Relaxed structures: amorphous SiO2/HfO2 with an oxide layer of 75% Ta and 25% Rb

Each slab has the added oxide between SiO2 below and HfO2 above. Learned potentials melted, quenched and relaxed it. DFT then relaxed only its middle, for up to 12 steps.

A slab (Hf24O112Rb2Si24Ta6), relaxed in r2SCAN:
168
Lattice="10.5 0 0 0 10.5 0 0 0 30" pbc="T T F"
O 1.498 8.148 5.302
O 4.139 8.991 5.431
O 9.318 9.075 5.403
O 3.448 6.298 5.721
O 6.758 9.815 5.671
Si 2.994 7.885 5.905
Si 0.307 8.926 6.093
O 0.81 10.486 6.196
Si 8.231 9.89 6.33
Si 5.265 9.789 6.357
O 5.073 0.924 6.532
O 8.931 0.849 6.721
O 4.364 3.748 6.762
O 0.397 2.699 6.974
Si 3.603 5.219 6.982
Si 0.012 1.104 7.084
Si 4.455 2.186 7.369
O 2.082 4.79 7.413
O 2.825 8.132 7.512
O 10.45 8.149 7.511
O 2.952 1.601 7.567
O 5.263 8.869 7.735
O 8.076 9.159 7.763
Si 1.056 3.74 8.082
O 4.382 6.175 8.09
O 8.307 6.559 8.182
Si 9.045 8.014 8.341
Si 4.171 7.804 8.371
O 0.596 0.721 8.582
O 5.297 2.321 8.768
Si 2.056 1.378 8.9
O 6.665 4.502 8.883
O 10.365 4.466 8.889
O 1.788 2.926 9.317
Si 7.524 5.781 9.415
Si 6.293 3.141 9.769
O 3.985 8.107 9.914
O 9.107 8.528 9.857
O 2.823 0.527 10.024
O 0.331 6.774 10.11
O 7.601 2.265 10.302
Si 10.226 5.282 10.273
O 6.568 6.761 10.285
O 8.637 5.302 10.511
O 1.106 9.221 10.451
Si 10.413 8.211 10.718
O 5.51 3.479 11.172
Si 2.126 10.189 11.225
Si 3.644 7.765 11.445
O 2.606 6.533 11.497
O 0.53 4.778 11.578
O 8.676 0.188 11.805
Si 7.864 1.587 11.797
Si 6.501 7.153 11.873
O 7.288 8.529 12.117
O 3.063 9.162 12.076
O 3.829 1.74 12.241
O 1.399 0.71 12.26
O 4.952 7.382 12.263
O 9.935 8.357 12.254
O 6.386 1.327 12.413
Si 1.821 5.416 12.356
Si 5.252 2.49 12.468
O 2.701 4.096 12.629
Si 8.608 9.284 12.642
O 8.636 2.583 12.812
O 7.046 5.968 12.824
Ta 2.202 2.299 13.05
O 1.433 6.151 13.744
O 0.48 2.924 13.878
O 5.223 3.15 13.932
Si 9.336 3.142 14.164
O 8.735 9.428 14.224
O 8.879 4.678 14.318
Rb 1.06 9.196 14.582
Ta 7.46 5.966 14.69
O 2.781 2.034 14.761
O 6.775 7.742 14.816
Si 1.875 5.837 15.292
O 3.393 5.388 15.353
O 9.271 2.434 15.615
O 6.169 5.109 15.617
Hf 4.576 3.811 15.701
O 8.899 6.93 15.849
O 0.802 4.738 15.894
Ta 7.842 8.898 15.988
Hf 1.082 2.581 16.058
O 7.564 0.241 16.172
O 0.554 0.728 16.245
O 1.369 7.053 16.233
Rb 4.677 0.259 16.282
O 2.847 3.207 16.973
Ta 10.217 6.122 17.026
Hf 9.226 0.936 17.185
O 5.559 3.023 17.223
O 9.346 9.187 17.214
O 6.546 8.481 17.334
O 9.148 4.719 17.403
O 0.388 2.772 17.959
O 8.268 2.179 18.569
O 10.044 7.149 18.601
O 0.913 5.165 18.827
O 10.455 0.181 18.87
Hf 2.345 3.644 18.899
O 4.609 10.123 18.912
O 4.138 4.98 18.996
O 7.831 10.224 19.022
Hf 5.723 3.53 19.101
Hf 9.479 3.712 19.184
Hf 6.189 8.978 19.243
O 7.49 4.631 19.261
Ta 9.532 8.971 19.285
O 3.92 2.446 19.46
O 8.002 7.904 19.966
O 5.599 7.224 20.134
O 2.752 7.308 20.123
O 1.448 2.63 20.291
Hf 0.837 6.446 20.446
Hf 4.312 0.779 20.488
Hf 7.866 1.129 20.512
O 6.121 2.102 20.451
O 0.387 8.373 20.452
Hf 0.663 0.926 20.631
Ta 4.051 6.102 20.568
Hf 7.482 6.075 20.602
O 9.439 2.343 20.793
O 9.469 5.292 20.853
O 2.464 0.02 21.007
O 5.782 4.911 21.094
O 2.442 4.988 21.052
O 6.021 10.114 21.064
O 9.344 10.191 21.086
O 0.678 0.919 22.699
O 4.163 0.912 22.693
O 7.683 0.914 22.698
O 0.679 6.169 22.693
O 4.179 6.165 22.697
O 7.661 6.167 22.698
O 0.673 3.646 22.896
O 4.172 3.635 22.88
O 7.667 3.641 22.886
O 0.678 8.892 22.886
O 4.176 8.888 22.888
O 7.679 8.892 22.895
Hf 2.426 4.759 23.177
Hf 5.918 4.761 23.181
Hf 9.42 4.756 23.179
Hf 2.426 10.009 23.179
Hf 5.926 10.003 23.177
Hf 9.429 10.01 23.185
Hf 0.674 2.173 24.282
Hf 4.17 2.172 24.274
Hf 7.67 2.175 24.276
Hf 0.678 7.425 24.276
Hf 4.175 7.421 24.28
Hf 7.674 7.421 24.282
O 5.92 0.881 24.641
O 2.427 6.131 24.648
O 9.423 6.131 24.645
O 2.422 0.881 24.654
O 9.428 0.882 24.656
O 2.427 3.323 24.705
O 5.917 3.321 24.705
O 9.416 3.322 24.704
O 5.92 6.129 24.659
O 2.425 8.573 24.706
O 5.924 8.571 24.707
O 9.43 8.571 24.708

A slab (Hf24O112Rb2Si24Ta6), relaxed in r2SCAN:
168
Lattice="10.5 0 0 0 10.5 0 0 0 30" pbc="T T F"
O 9.98 6.447 5.307
O 8.835 9.25 5.328
O 8.344 1.584 5.734
O 1.002 4.284 5.653
Si 9.176 7.733 5.946
O 8.813 4.104 6.049
O 4.013 0.08 6.109
O 3.7 4.014 6.071
Si 10.143 5.045 6.147
O 7.734 7.048 6.138
O 5.351 8.254 6.101
O 2.123 1.965 6.174
Si 8.335 0.041 6.257
O 6.27 3.27 6.319
Si 2.203 3.553 6.479
O 1.362 9.98 6.533
Si 7.845 2.907 6.57
O 6.756 10.362 6.596
O 5.545 5.747 6.689
Si 5.262 9.753 6.725
Si 2.582 0.539 6.761
Si 6.294 7.138 6.819
Si 5.084 4.227 6.887
O 10.095 8.07 7.242
O 9.394 0.018 7.512
Si 0.196 9.522 7.598
O 10.331 5.324 7.75
O 1.98 3.914 8.067
O 7.871 2.614 8.185
O 4.989 9.603 8.312
O 2.798 0.661 8.36
O 6.611 7.559 8.366
O 4.756 4.007 8.457
Si 0.583 4.335 8.796
O 10.26 2.956 8.969
O 0.914 9.46 9.046
Si 5.854 8.648 9.28
Si 8.787 2.623 9.555
Si 2.074 10.451 9.622
Si 4.187 4.132 9.943
O 0.691 5.062 10.227
O 4.877 7.811 10.249
O 6.726 9.659 10.204
O 3.384 5.508 10.339
O 3.201 2.937 10.404
O 8.331 3.877 10.499
O 3.198 9.764 10.531
O 1.419 1.035 10.603
O 8.891 1.35 10.592
O 5.515 4.13 10.857
Si 4.033 8.678 11.338
Si 2.217 2.155 11.435
O 5.555 1.275 11.612
Si 6.305 10.34 11.63
Si 0.685 4.658 11.8
Si 3.209 6.088 11.851
O 1.036 3.103 11.99
O 3.007 7.676 12.04
Si 8.393 4.061 12.117
Si 8.843 1.12 12.26
O 5.192 9.313 12.287
Si 5.587 4.533 12.42
O 9.736 4.923 12.464
O 1.856 5.5 12.532
O 7.665 10.486 12.475
O 3.129 1.594 12.636
O 7.138 4.93 12.68
O 4.57 5.766 12.664
O 8.369 2.599 12.796
Si 4.717 1.752 12.956
O 10.047 0.609 13.179
O 5.062 3.295 13.277
Rb 7.173 7.636 13.844
O 5.159 0.876 14.2
O 1.613 9.53 14.657
O 9.393 8.888 15.046
Ta 0.142 10.395 14.984
Rb 1.814 6.833 15.187
O 5.302 5.95 15.32
O 0.939 1.701 15.601
O 4.674 9.383 15.862
O 3.046 3.836 16.035
Ta 5.068 0.814 16.12
O 5.472 2.797 16.06
Ta 4.929 4.569 16.503
O 7.103 8.02 16.603
Ta 1.796 2.747 16.855
O 0.263 3.999 16.936
Hf 5.176 7.807 16.917
O 6.647 0.473 17.031
O 3.407 1.196 17.026
Hf 9.007 8.409 16.986
O 10.279 10.211 16.959
O 10.194 6.728 17.146
O 3.744 6.24 17.213
O 6.587 5.231 17.4
Ta 0.147 5.281 18.342
O 4.662 4.083 18.53
O 4.723 9.238 18.489
O 1.513 1.753 18.637
O 1.975 4.231 18.563
O 8.654 9.646 18.699
O 8.797 4.69 18.79
O 8.364 7.194 18.791
O 1.658 9.631 18.83
O 8.735 1.741 18.851
Hf 10.409 0.344 18.984
O 1.546 6.627 19.019
O 5.365 6.826 18.998
Hf 3.353 0.269 19.091
Hf 7.047 0.549 19.052
O 5.175 1.39 19.052
Ta 7.121 5.774 19.094
Hf 3.404 5.666 19.171
O 0.08 4.289 20.233
Hf 5.091 3.013 20.276
Hf 8.764 3.141 20.306
O 6.846 4.254 20.283
Hf 1.701 3.078 20.356
Hf 1.543 8.235 20.361
Hf 5.112 8.355 20.38
Hf 8.656 8.352 20.43
O 6.799 9.532 20.405
O 10.359 9.566 20.545
O 3.3 1.678 20.697
O 3.416 4.233 20.709
O 3.424 9.499 20.669
O 6.993 1.811 20.773
O 10.449 1.774 20.768
O 3.411 6.997 20.773
O 6.978 6.949 20.864
O 10.306 7.097 20.854
O 1.644 2.902 22.461
O 5.143 2.901 22.464
O 8.647 2.905 22.467
O 1.649 8.151 22.474
O 5.158 8.155 22.472
O 8.653 8.156 22.477
O 1.649 0.377 22.655
O 5.149 0.378 22.662
O 8.649 0.382 22.668
O 1.649 5.63 22.66
O 5.149 5.631 22.659
O 8.649 5.632 22.666
Hf 3.398 1.496 22.946
Hf 10.4 1.497 22.949
Hf 6.898 1.497 22.953
Hf 3.4 6.747 22.954
Hf 6.9 6.748 22.958
Hf 10.4 6.75 22.959
Hf 1.647 4.16 24.044
Hf 5.145 4.161 24.046
Hf 8.647 4.162 24.05
Hf 1.651 9.415 24.051
Hf 5.15 9.413 24.053
Hf 8.65 9.414 24.058
O 3.396 2.871 24.414
O 6.896 2.871 24.42
O 10.398 2.873 24.418
O 3.402 8.122 24.423
O 6.901 8.124 24.428
O 10.401 8.123 24.431
O 3.397 0.064 24.477
O 6.897 0.064 24.482
O 10.404 0.065 24.479
O 3.398 5.311 24.475
O 6.895 5.311 24.482
O 10.4 5.312 24.479

A slab (Hf24O112Rb2Si24Ta6), relaxed in r2SCAN:
168
Lattice="10.5 0 0 0 10.5 0 0 0 30" pbc="T T F"
O 6.786 10.088 5.371
O 1.712 0.873 5.499
O 9.535 0.22 5.576
O 4.285 0.281 5.564
O 4.627 8.132 5.63
O 7.779 2.079 5.93
O 3.583 2.873 5.923
O 4.343 5.45 5.877
O 2.183 6.984 5.945
Si 5.308 9.598 5.981
Si 8.001 0.454 6.109
Si 3.167 1.306 6.131
Si 0.483 0.132 6.311
Si 3.774 6.914 6.342
O 9.868 6.897 6.255
O 8.024 4.979 6.521
O 0.832 9.074 6.584
Si 4.42 4.039 6.705
Si 0.841 7.464 6.733
Si 7.532 3.424 6.854
O 5.934 3.531 6.912
Si 8.569 6.41 7.144
O 7.524 7.674 7.386
O 5.565 9.463 7.578
O 7.997 10.326 7.638
O 3.092 1.121 7.737
O 0.487 0.898 7.757
O 3.866 6.94 7.986
Si 7.041 9.083 8.14
O 8.294 2.97 8.205
O 3.903 4.361 8.22
O 1.005 6.893 8.257
Si 1.804 0.98 8.702
O 9.058 6.115 8.655
Si 3.947 5.738 9.093
Si 10.264 6.949 9.322
O 9.842 8.514 9.386
O 1.515 10.125 9.541
Si 8.493 2.034 9.584
O 1.715 2.26 9.671
O 7.049 9.03 9.742
O 9.462 0.633 9.768
O 5.412 5.812 9.904
Si 10.427 9.877 10.016
O 7.099 1.734 10.208
O 9.634 3.043 10.274
O 2.881 6.02 10.295
Rb 4.646 2.301 10.751
Si 0.6 2.677 10.799
O 0.014 6.37 10.788
Si 6.622 9.142 11.297
O 1.198 4.034 11.401
O 5.114 9.715 11.42
Si 5.893 6.058 11.465
O 0.204 9.579 11.593
O 6.54 7.538 11.758
O 6.973 4.917 11.937
Si 0.426 5.328 11.943
Si 3.052 6.478 11.879
O 2.774 0.111 11.96
O 0.649 1.602 11.996
O 3.203 8.057 12.122
O 7.589 10.138 12.199
Si 1.19 0.124 12.339
O 4.49 5.811 12.303
Si 3.87 9.503 12.448
O 8.192 2.49 12.509
O 9.553 4.863 12.732
O 1.701 6.039 12.715
Si 8.088 4.09 12.789
Si 7.46 1.083 13.021
O 5.915 1.357 13.371
O 1.094 10.315 13.896
O 4.256 9.745 13.984
O 7.609 4.039 14.385
O 8.23 0.988 14.53
O 5.582 6.194 14.821
Hf 4.863 0.877 15.047
O 0.148 2.299 14.968
O 6.827 9.136 14.971
O 4.788 3.038 15.089
Ta 1.054 0.789 15.523
O 2.938 1.007 15.643
Ta 5.877 4.413 15.644
Hf 8.827 2.853 15.696
Ta 6.498 7.523 15.849
O 9.821 4.648 16.05
O 10.289 9.995 16.14
Hf 8.31 10.118 16.132
O 7.389 5.846 16.544
O 8.389 8.004 16.477
Rb 2.253 4.503 16.623
O 6.075 0.65 16.674
O 7.015 3.322 16.818
Ta 9.377 6.271 16.884
O 8.596 1.404 17.096
O 5.055 4.883 17.264
O 0.365 7.374 17.269
O 5.567 8.091 17.331
O 0.939 1.551 17.382
Hf 6.864 1.385 18.396
O 9.207 5.618 18.552
O 7.89 9.888 18.581
Hf 6.504 4.598 18.703
O 2.503 6.823 18.74
O 2.73 2.795 18.829
O 2.582 10.023 18.753
Hf 1.188 8.308 18.887
O 8.122 3.14 18.952
Ta 1.531 1.287 19.068
Hf 6.365 8.492 19.139
O 7.013 6.569 19.205
O 5.588 2.723 19.279
O 0.244 10.232 19.468
O 5.501 10.437 19.496
O 4.873 5.027 19.933
O 10.071 7.912 20.032
O 0.193 2.204 20.092
Hf 3.867 3.235 20.34
O 4.83 8.067 20.322
Hf 9.012 9.923 20.345
Hf 3.5 6.448 20.352
Hf 8.76 6.399 20.381
Hf 3.784 9.872 20.383
Ta 9.161 3.225 20.515
O 10.085 4.802 20.735
O 2.823 1.215 20.825
O 8.059 1.215 20.753
O 7.571 4.645 20.888
O 2.559 4.718 20.926
O 2.34 8.32 20.852
O 7.692 8.367 20.857
O 3.668 2.997 22.516
O 8.919 2.993 22.512
O 3.668 6.496 22.514
O 8.917 6.492 22.513
O 3.668 9.994 22.515
O 8.917 9.992 22.513
O 1.139 2.993 22.711
O 6.39 2.992 22.71
O 1.14 6.495 22.709
O 6.389 6.492 22.708
O 1.14 9.995 22.71
O 6.389 9.993 22.708
Hf 2.252 1.244 22.999
Hf 7.502 1.243 22.995
Hf 2.253 4.746 22.999
Hf 7.503 4.743 22.995
Hf 2.254 8.245 22.998
Hf 7.502 8.243 22.995
Hf 4.917 2.993 24.1
Hf 10.165 2.992 24.099
Hf 4.916 6.492 24.099
Hf 10.165 6.492 24.098
Hf 4.916 9.992 24.099
Hf 10.166 9.992 24.099
O 0.811 1.242 24.523
O 3.619 1.246 24.473
O 6.061 1.243 24.521
O 8.868 1.246 24.47
O 0.809 4.743 24.521
O 3.619 4.749 24.474
O 6.061 4.742 24.52
O 8.869 4.744 24.471
O 0.811 8.243 24.522
O 3.619 8.246 24.474
O 6.062 8.242 24.518
O 8.868 8.244 24.47

A slab (Hf24O112Rb2Si24Ta6), relaxed in r2SCAN:
168
Lattice="10.5 0 0 0 10.5 0 0 0 30" pbc="T T F"
O 9.969 1.146 5.549
O 10.209 9.089 5.462
O 5.078 9.391 5.527
O 7.659 10.104 5.452
O 5.818 1.536 5.567
O 4.571 6.675 5.643
O 2.568 8.235 5.662
O 1.618 2.688 5.812
Si 6.171 0 6.028
O 4.926 4.071 6.014
Si 9.177 10.267 5.982
O 2.42 5.132 6.053
Si 4.148 8.184 6.117
O 7.561 3.459 6.202
Si 1.2 8.951 6.176
O 1.77 10.483 6.188
Si 0.911 1.338 6.318
Si 6.017 2.934 6.406
Si 4.015 5.354 6.431
Si 1.333 4.062 6.647
O 10.188 4.301 6.654
Si 8.727 3.839 7.291
O 0.701 8.116 7.48
O 9.097 10.41 7.622
O 6.209 0.022 7.658
O 4.386 8.223 7.739
O 0.667 1.459 7.918
O 5.759 2.565 7.977
O 4.184 5.686 8.04
O 1.819 3.884 8.169
O 8.077 5.046 8.152
O 8.884 2.545 8.264
Si 9.695 1.157 8.508
Si 5.887 1.155 8.768
Si 4.749 7.035 8.799
O 6.361 6.863 9.009
Si 0.97 7.788 9.015
O 1.427 6.246 9.199
Si 7.107 5.453 9.433
O 2.172 8.828 9.429
O 4.535 0.769 9.545
Si 1.72 4.688 9.549
O 7.085 1.136 9.856
O 6.013 4.342 9.946
O 9.899 0.828 10.053
O 10.335 8.089 10.162
O 3.109 4.427 10.322
O 4.145 7.409 10.28
O 0.565 4.091 10.533
Si 3.015 8.474 10.764
O 7.684 5.568 10.967
Si 4.317 0.694 11.136
Si 7.122 1.405 11.46
O 3.651 9.771 11.491
O 3.411 1.951 11.554
Si 6.516 4.385 11.599
Si 9.923 0.794 11.658
Si 3.47 3.6 11.659
Si 0.33 8.357 11.71
O 7.307 2.944 11.784
O 1.905 7.895 11.812
O 5.71 0.763 11.993
O 8.367 0.603 12.129
Si 0.619 3.699 12.117
O 0.205 9.939 12.1
O 4.905 4.053 12.173
O 0.069 2.16 12.267
O 2.171 3.794 12.652
O 9.974 7.471 12.749
O 10.309 4.823 12.934
O 6.844 4.978 13.179
Rb 6.878 8.115 13.265
Si 10.105 6.195 13.766
Rb 3.798 1.462 14.595
O 8.741 6.13 14.628
O 0.773 6.461 14.844
Ta 7.412 4.751 14.897
O 9.15 3.411 14.981
O 6.56 2.943 15.106
O 5.138 9.417 15.104
O 6.091 5.78 15.729
O 0.371 1.361 16.217
O 2.775 5.679 16.49
O 1.201 8.663 16.533
Ta 9.794 2.914 16.588
Ta 0.96 6.362 16.742
Ta 5.486 9.334 16.833
Ta 6.513 2.494 16.918
O 7.157 8.516 16.946
O 5.693 0.83 17.015
O 0.316 4.554 16.951
O 2.946 0.414 17.104
O 8.354 1.589 17.111
O 7.988 4.143 17.077
Hf 4.592 5.684 17.118
Ta 1.159 10.352 17.232
O 5.202 3.776 17.317
O 4.342 7.789 17.31
O 9.759 7.011 17.47
Hf 8.453 8.01 18.528
O 10.002 10.108 18.46
O 1.477 1.834 18.685
O 1.693 6.705 18.674
O 4.607 9.728 18.824
O 7.266 6.348 18.888
O 6.987 2.59 18.993
O 9.601 2.911 18.968
O 1.974 9.616 19.03
Hf 8.127 4.457 19.104
O 7.433 9.804 19.103
Hf 3.284 0.993 19.184
Hf 8.524 1.009 19.191
O 4.448 6.029 19.159
Hf 3.342 7.964 19.173
O 4.081 2.788 19.463
O 9.562 5.24 20.137
O 9.891 8.024 20.14
Hf 0.718 2.601 20.335
Hf 0.702 6.26 20.426
Hf 0.509 9.67 20.443
Hf 5.928 6.423 20.491
Hf 5.922 9.711 20.488
Hf 5.66 2.527 20.553
O 9.908 0.941 20.674
O 4.643 8.033 20.707
O 4.661 0.773 20.795
O 6.781 4.472 20.789
O 1.979 0.983 20.948
O 7.178 1.012 20.94
O 1.621 4.435 20.863
O 1.915 7.97 20.957
O 7.153 7.98 20.951
O 0.699 2.718 22.587
O 5.949 2.72 22.591
O 0.704 6.221 22.589
O 5.952 6.219 22.59
O 0.701 9.723 22.59
O 5.952 9.722 22.591
O 3.227 2.72 22.789
O 8.478 2.719 22.786
O 3.231 6.218 22.787
O 8.48 6.22 22.784
O 3.23 9.72 22.787
O 8.479 9.72 22.794
Hf 2.116 0.969 23.072
Hf 7.367 0.97 23.076
Hf 2.117 4.47 23.074
Hf 7.366 4.469 23.073
Hf 2.119 7.969 23.073
Hf 7.368 7.969 23.075
Hf 4.702 2.719 24.178
Hf 9.953 2.718 24.174
Hf 4.704 6.218 24.177
Hf 9.953 6.218 24.175
Hf 4.704 9.72 24.176
Hf 9.956 9.718 24.178
O 0.752 0.97 24.547
O 6 0.971 24.549
O 0.749 4.469 24.544
O 5.999 4.468 24.547
O 0.751 7.971 24.546
O 6.001 7.968 24.547
O 3.559 0.97 24.6
O 8.81 0.971 24.602
O 3.557 4.47 24.602
O 8.808 4.47 24.597
O 3.56 7.97 24.599
O 8.81 7.967 24.601

A slab (Hf24O112Rb2Si24Ta6), relaxed in r2SCAN:
168
Lattice="10.5 0 0 0 10.5 0 0 0 30" pbc="T T F"
O 7.376 3.233 5.184
O 6.539 0.26 5.592
Si 7.037 1.801 5.969
O 9.09 5.178 6.084
O 6.461 5.6 6.138
Si 7.638 4.477 6.225
O 8.537 1.467 6.497
O 4.227 7.091 6.598
O 10.352 9.984 6.553
O 5.668 2.308 6.709
O 6.605 8.215 6.656
O 0.634 2.072 6.777
O 10.481 7.232 6.812
Si 6.073 9.755 6.808
O 4.453 9.65 6.945
Si 5.798 6.813 6.967
Si 9.944 0.983 7.083
O 2.06 8.692 7.079
O 3.15 3.108 7.174
O 0.946 4.693 7.186
Si 10.15 5.696 7.209
Si 0.469 8.68 7.329
Si 3.575 8.362 7.415
Si 1.544 3.213 7.515
O 7.687 3.846 7.723
Si 4.573 2.698 7.835
O 6.627 10.364 8.224
O 5.784 6.479 8.574
O 9.738 0.863 8.684
O 5.279 3.87 8.749
O 9.519 5.755 8.703
O 4.537 1.378 8.79
O 0.088 8.867 8.911
O 3.736 7.984 9.004
O 1.504 2.949 9.102
Si 6.876 3.673 9.107
Si 5.978 0.838 9.356
O 6.988 2.111 9.52
Si 4.907 7.145 9.745
Si 10.457 10.285 9.667
O 1.401 0.491 10.015
O 7.578 4.644 10.175
Si 8.86 5.666 10.207
Si 1.169 2.09 10.403
O 5.895 8.211 10.44
O 10.093 2.277 10.83
O 8.262 7.074 10.781
O 5.861 0.271 10.859
O 4.41 6.11 10.867
O 9.669 10.209 11.067
O 9.973 5.169 11.261
Si 7.023 7.796 11.536
O 2.043 2.337 11.752
Si 9.501 1.142 11.866
Si 6.769 0.144 12.229
O 7.949 1.262 12.247
Rb 3.289 10.13 12.156
O 7.464 9.169 12.257
Si 4.672 6.299 12.494
O 6.22 6.886 12.614
Si 10.388 5.238 12.845
O 3.534 7.378 12.976
O 0.027 1.277 13.096
O 0.878 6.466 13.092
Si 1.229 2.391 13.212
O 0.615 3.861 13.315
O 5.762 0.307 13.448
O 4.595 4.978 13.353
O 9.05 5.261 13.775
O 2.17 1.979 14.435
Ta 2.239 7.002 14.432
O 5.135 2.719 14.568
O 2.675 5.385 15.041
O 0.66 0.009 15.329
Ta 5.674 1.103 15.284
O 8.416 2.36 15.25
Ta 8.395 4.178 15.265
Ta 4.595 4.507 15.32
O 6.639 4.609 15.449
O 0.762 7.837 15.393
Rb 7.81 7.746 15.507
O 3.432 8.008 15.579
O 7.309 0.065 15.741
O 4.031 0.408 15.839
Ta 2.198 0.902 16.091
O 4.982 6.142 16.262
Si 0.574 9.176 16.285
O 3.685 3.707 16.688
O 6.297 2.058 16.846
O 9.235 4.602 16.819
Si 4.418 7.554 16.804
Ta 8.048 1.245 17.108
O 5.666 8.548 17.064
O 9.706 9.156 17.11
O 1.975 9.593 17.097
O 1.885 2.021 17.456
O 9.689 1.99 17.526
O 3.687 7.436 18.265
Hf 2.762 3.546 18.643
O 7.734 10.441 18.643
O 7.651 2.454 18.805
Hf 9.413 3.736 18.77
O 0.857 4.542 18.773
O 0.766 7.57 18.777
O 4.438 2.327 18.856
O 4.363 4.875 18.882
O 7.652 4.945 18.894
O 7.855 7.816 18.871
Hf 6.13 8.963 18.99
O 4.248 10.002 18.985
Hf 9.638 8.782 19.173
Hf 2.421 8.896 19.152
O 0.736 10.161 19.169
Hf 5.989 3.603 19.286
O 2.366 2.112 20.13
O 9.658 2.134 20.225
Hf 0.803 6.072 20.242
O 5.835 7.363 20.194
Hf 7.759 6.322 20.337
Hf 4.259 0.985 20.355
Hf 4.165 6.198 20.365
Hf 7.808 1.103 20.456
O 2.519 7.355 20.539
Hf 0.772 1.029 20.566
O 9.583 7.249 20.58
O 6.04 2.118 20.703
O 2.538 4.83 20.728
O 9.522 4.812 20.665
O 6.137 10.146 20.732
O 6.003 4.912 20.845
O 9.345 10.114 20.811
O 2.568 10.17 20.855
O 0.771 3.125 22.413
O 4.265 3.126 22.411
O 7.768 3.131 22.407
O 0.766 8.377 22.409
O 4.274 8.378 22.407
O 7.765 8.379 22.41
O 0.767 0.401 22.609
O 4.271 0.402 22.603
O 7.769 0.407 22.594
O 0.771 5.651 22.605
O 4.268 5.653 22.601
O 7.768 5.654 22.602
Hf 2.519 4.537 22.897
Hf 6.017 4.538 22.892
Hf 9.518 4.54 22.892
Hf 2.518 9.789 22.892
Hf 6.02 9.786 22.892
Hf 9.516 9.789 22.893
Hf 0.768 1.875 23.997
Hf 4.27 1.871 23.994
Hf 7.768 1.873 23.988
Hf 0.768 7.123 23.992
Hf 4.27 7.123 23.992
Hf 7.767 7.123 23.993
O 2.52 0.724 24.42
O 6.023 0.722 24.417
O 9.513 0.725 24.42
O 2.518 3.164 24.371
O 6.017 3.163 24.362
O 9.517 3.166 24.364
O 2.52 5.975 24.42
O 6.017 5.972 24.419
O 9.518 5.975 24.418
O 2.518 8.416 24.361
O 6.018 8.415 24.368
O 9.513 8.416 24.365
